Relaxed structures: P6422 TaSi2(0001) on Fm-3m ZrO2(111)

4 cells of TaSi2(0001) on 7 of ZrO2(111), with [11-20] along [2-31]; the film is strained by −0.3% and −0.3% in the plane and +0.3% along its normal. The learned potential PET-MAD placed the film on the substrate, for up to three pairs of terminations. DFT then relaxed up to 6 Å on each side of the interface, with the rest of the substrate held and the rest of the film rigid, and the same atoms of each slab alone.

The interface (98 O, 48 Si, 24 Ta and 49 Zr atoms), relaxed in r2SCAN+rVV10:
219
Lattice="-1.7963 9.3339 0 -7.1852 -6.2226 0 0 0 46.08" pbc="T T F"
O -7.182 -4.148 6.917
O -5.386 -1.037 6.917
O -1.793 -1.037 6.917
O -7.182 2.074 6.917
O -3.59 2.074 6.917
O -5.386 5.186 6.917
O -1.793 5.186 6.917
Zr -5.391 -3.12 7.711
Zr -7.187 -0.008 7.711
Zr -3.594 -0.008 7.711
Zr -5.391 3.103 7.711
Zr -1.798 3.103 7.711
Zr -3.594 6.214 7.711
Zr -1.798 9.326 7.711
O -7.183 -2.076 8.451
O -3.591 -2.076 8.451
O -5.387 1.035 8.451
O -1.794 1.035 8.451
O -7.183 4.146 8.451
O -3.591 4.146 8.451
O -1.794 7.258 8.451
O -5.388 -3.113 9.859
O -7.184 -0.002 9.859
O -3.592 -0.002 9.859
O -5.388 3.109 9.859
O -1.796 3.109 9.859
O -3.592 6.221 9.859
O -1.796 9.332 9.859
Zr -7.19 -2.076 10.605
Zr -3.597 -2.076 10.605
Zr -5.393 1.035 10.605
Zr -1.801 1.035 10.605
Zr -7.19 4.146 10.605
Zr -3.597 4.146 10.605
Zr -1.801 7.257 10.605
O -7.184 -4.15 11.333
O -5.388 -1.039 11.333
O -1.796 -1.039 11.333
O -7.184 2.073 11.333
O -3.592 2.072 11.333
O -5.388 5.184 11.333
O -1.796 5.184 11.333
O -7.185 -2.074 12.803
O -3.593 -2.074 12.803
O -5.389 1.037 12.803
O -1.796 1.037 12.803
O -7.185 4.148 12.803
O -3.593 4.148 12.803
O -1.796 7.26 12.803
Zr -7.185 -4.148 13.537
Zr -5.389 -1.037 13.537
Zr -1.796 -1.037 13.537
Zr -7.185 2.074 13.537
Zr -3.593 2.074 13.537
Zr -5.389 5.186 13.537
Zr -1.796 5.186 13.537
O -5.389 -3.111 14.27
O -7.185 0 14.27
O -3.593 0 14.27
O 0 0 14.27
O -5.389 3.111 14.27
O -1.796 3.111 14.27
O -3.593 6.223 14.27
O -7.185 -4.148 15.737
O -5.389 -1.037 15.737
O -1.796 -1.037 15.737
O -7.185 2.074 15.737
O -3.593 2.074 15.737
O -5.389 5.186 15.737
O -1.796 5.186 15.737
Zr -5.389 -3.111 16.47
Zr -7.185 0 16.47
Zr -3.593 0 16.47
Zr 0 0 16.47
Zr -5.389 3.111 16.47
Zr -1.796 3.111 16.47
Zr -3.593 6.223 16.47
O -7.185 -2.074 17.203
O -3.593 -2.074 17.203
O -5.389 1.037 17.203
O -1.796 1.037 17.203
O -7.185 4.148 17.203
O -3.593 4.148 17.203
O -1.796 7.26 17.203
O -5.389 -3.111 18.67
O -7.185 0 18.67
O -3.593 0 18.67
O 0 0 18.67
O -5.389 3.111 18.67
O -1.796 3.111 18.67
O -3.593 6.223 18.67
Zr -7.185 -2.074 19.403
Zr -3.593 -2.074 19.403
Zr -5.389 1.037 19.403
Zr -1.796 1.037 19.403
Zr -7.185 4.148 19.403
Zr -3.593 4.148 19.403
Zr -1.796 7.26 19.403
O -7.185 -4.148 20.137
O -5.389 -1.037 20.137
O -1.796 -1.037 20.137
O -7.185 2.074 20.137
O -3.593 2.074 20.137
O -5.389 5.186 20.137
O -1.796 5.186 20.137
O -1.729 0.984 21.545
O -3.622 -2.087 21.585
O -7.174 -2.037 21.578
O -5.531 1.016 21.612
O -3.589 4.201 21.569
O -1.725 7.269 21.639
O -7.144 4.103 21.671
Zr -7.177 -4.107 22.323
Zr -5.425 -1.005 22.33
Zr -7.215 2.034 22.329
Zr -3.499 2.04 22.331
Zr -5.325 5.202 22.263
Zr -1.885 -0.986 22.355
Zr -1.825 5.146 22.413
O -3.658 0.046 22.923
O -1.738 2.993 22.905
O -3.588 6.351 23.024
O -5.406 -3.042 23.075
O -5.189 3.087 23.055
O -0.053 0.041 23.181
O -7.247 -0.147 23.314
O -2.525 4.68 24.363
O -5.406 5.204 24.404
O -6.978 2.159 24.484
O -2.046 -0.988 24.601
O -7.153 -3.949 24.658
O -3.403 2.008 24.693
O -5.346 -1.036 24.859
Zr -5.208 3.152 25.098
Zr -5.259 -3.159 25.184
Zr -8.928 3.003 25.246
Zr -3.595 6.25 25.201
O -1.765 7.176 25.372
Zr -6.983 0.216 25.487
Zr -1.729 3.031 25.489
Zr -3.505 -0.011 25.74
O -7.018 4.092 26.062
O -3.626 -2.338 26.244
O -8.073 -1.435 26.217
O -1.462 0.862 26.223
O -5.272 1.317 26.174
O -3.971 4.426 26.415
Si -6.988 4.001 27.838
Si -6.663 -3.256 28.106
Si -4.545 4.365 28.052
Si -7.868 1.532 28.19
Si -2.53 2.496 28.195
Ta -1.336 5.091 28.188
Ta -4.079 -2.662 28.282
Ta -0.701 0.468 28.279
Ta -5.223 1.808 28.273
Si -3.09 7.173 28.269
Si -5.966 -0.786 28.361
Si -3.35 -0.035 28.389
Ta -5.964 -4.265 30.423
Si -7.704 -2.186 30.402
Si -1.58 1.449 30.423
Si -8.614 2.519 30.416
Si -6.074 3.002 30.418
Ta -3.327 3.543 30.396
Si -5.03 5.601 30.444
Si -2.443 6.064 30.407
Si -5.122 -1.716 30.48
Ta -2.382 -1.157 30.463
Ta -6.882 0.421 30.467
Si -4.166 0.984 30.478
Si -5.578 -2.933 32.636
Si -7.296 -0.951 32.626
Ta -4.647 -0.366 32.629
Si -1.992 0.208 32.63
Si -6.486 1.768 32.633
Si -3.701 2.198 32.633
Ta -1.05 2.743 32.617
Si -8.204 3.732 32.621
Ta -5.539 4.295 32.634
Si -2.881 4.854 32.623
Si -4.595 6.826 32.633
Ta -1.949 7.408 32.611
Si -6.872 -3.171 34.811
Ta -4.191 -2.708 34.814
Si -6.003 -0.689 34.812
Si -3.28 -0.06 34.811
Ta -0.599 0.403 34.814
Si -7.771 1.496 34.811
Ta -5.089 1.959 34.814
Si -2.41 2.422 34.812
Si -6.901 3.978 34.812
Si -4.178 4.607 34.811
Ta -1.497 5.07 34.814
Si -3.309 7.089 34.812
Ta -5.988 -4.265 36.983
Si -7.719 -2.178 36.978
Si -5.153 -1.687 36.98
Ta -2.396 -1.153 36.983
Ta -6.887 0.402 36.983
Si -4.127 0.933 36.978
Si -1.561 1.424 36.98
Si -8.617 2.489 36.978
Si -6.051 2.98 36.98
Ta -3.294 3.514 36.983
Si -5.025 5.6 36.978
Si -2.459 6.091 36.98
Ta -4.642 -0.377 39.08
Ta -1.05 2.735 39.08
Ta -5.541 4.29 39.08
Ta -1.948 7.402 39.08
Si -6.469 -5.599 39.186
Si -5.514 -2.926 39.189
Si -2.877 -2.488 39.186
Si -7.368 -0.932 39.186
Si -1.921 0.186 39.189
Si -6.412 1.741 39.189
Si -3.775 2.179 39.186
Si -2.82 4.853 39.189

The strained slab of P6422 TaSi2(0001) alone (48 Si and 24 Ta atoms), relaxed in r2SCAN+rVV10:
72
Lattice="-1.7963 9.3339 0 -7.1852 -6.2226 0 0 0 24" pbc="T T F"
Si -6.878 -3.259 6.45
Si -3.285 -0.148 6.45
Si -7.776 1.407 6.45
Si -4.184 4.519 6.45
Si -5.931 -0.628 6.451
Si -2.339 2.483 6.451
Si -6.829 4.038 6.451
Si -3.237 7.15 6.451
Ta -4.159 -2.721 6.615
Ta -0.567 0.39 6.615
Ta -5.058 1.946 6.615
Ta -1.465 5.057 6.615
Ta -5.957 -4.278 8.726
Si -7.676 -2.18 8.708
Si -5.136 -1.708 8.708
Ta -2.365 -1.167 8.726
Ta -6.855 0.389 8.726
Si -4.084 0.931 8.708
Si -1.543 1.403 8.708
Si -8.575 2.486 8.708
Si -6.034 2.958 8.708
Ta -3.263 3.5 8.726
Si -4.982 5.598 8.708
Si -2.441 6.07 8.708
Si -5.543 -2.931 10.905
Si -7.269 -0.958 10.905
Ta -4.61 -0.389 10.898
Si -1.95 0.18 10.905
Si -6.441 1.735 10.905
Si -3.677 2.154 10.905
Ta -1.017 2.722 10.898
Si -8.167 3.709 10.905
Ta -5.508 4.278 10.898
Si -2.848 4.847 10.905
Si -4.575 6.821 10.905
Ta -1.915 7.389 10.898
Si -6.842 -3.185 13.09
Ta -4.16 -2.722 13.093
Si -5.972 -0.703 13.091
Si -3.249 -0.074 13.09
Ta -0.568 0.389 13.093
Si -7.74 1.482 13.09
Ta -5.059 1.945 13.093
Si -2.38 2.408 13.091
Si -6.87 3.964 13.091
Si -4.147 4.593 13.09
Ta -1.466 5.056 13.093
Si -3.278 7.075 13.091
Ta -5.957 -4.279 15.262
Si -7.688 -2.192 15.256
Si -5.122 -1.701 15.258
Ta -2.365 -1.167 15.262
Ta -6.856 0.388 15.262
Si -4.096 0.919 15.256
Si -1.53 1.41 15.258
Si -8.586 2.475 15.256
Si -6.021 2.966 15.258
Ta -3.263 3.5 15.262
Si -4.994 5.586 15.256
Si -2.428 6.077 15.258
Ta -4.612 -0.391 17.359
Ta -1.019 2.721 17.359
Ta -5.51 4.276 17.359
Ta -1.917 7.388 17.359
Si -5.483 -2.939 17.468
Si -7.337 -0.946 17.465
Si -1.891 0.172 17.468
Si -6.381 1.727 17.468
Si -3.744 2.165 17.465
Si -8.235 3.721 17.465
Si -2.789 4.839 17.468
Si -4.642 6.832 17.465
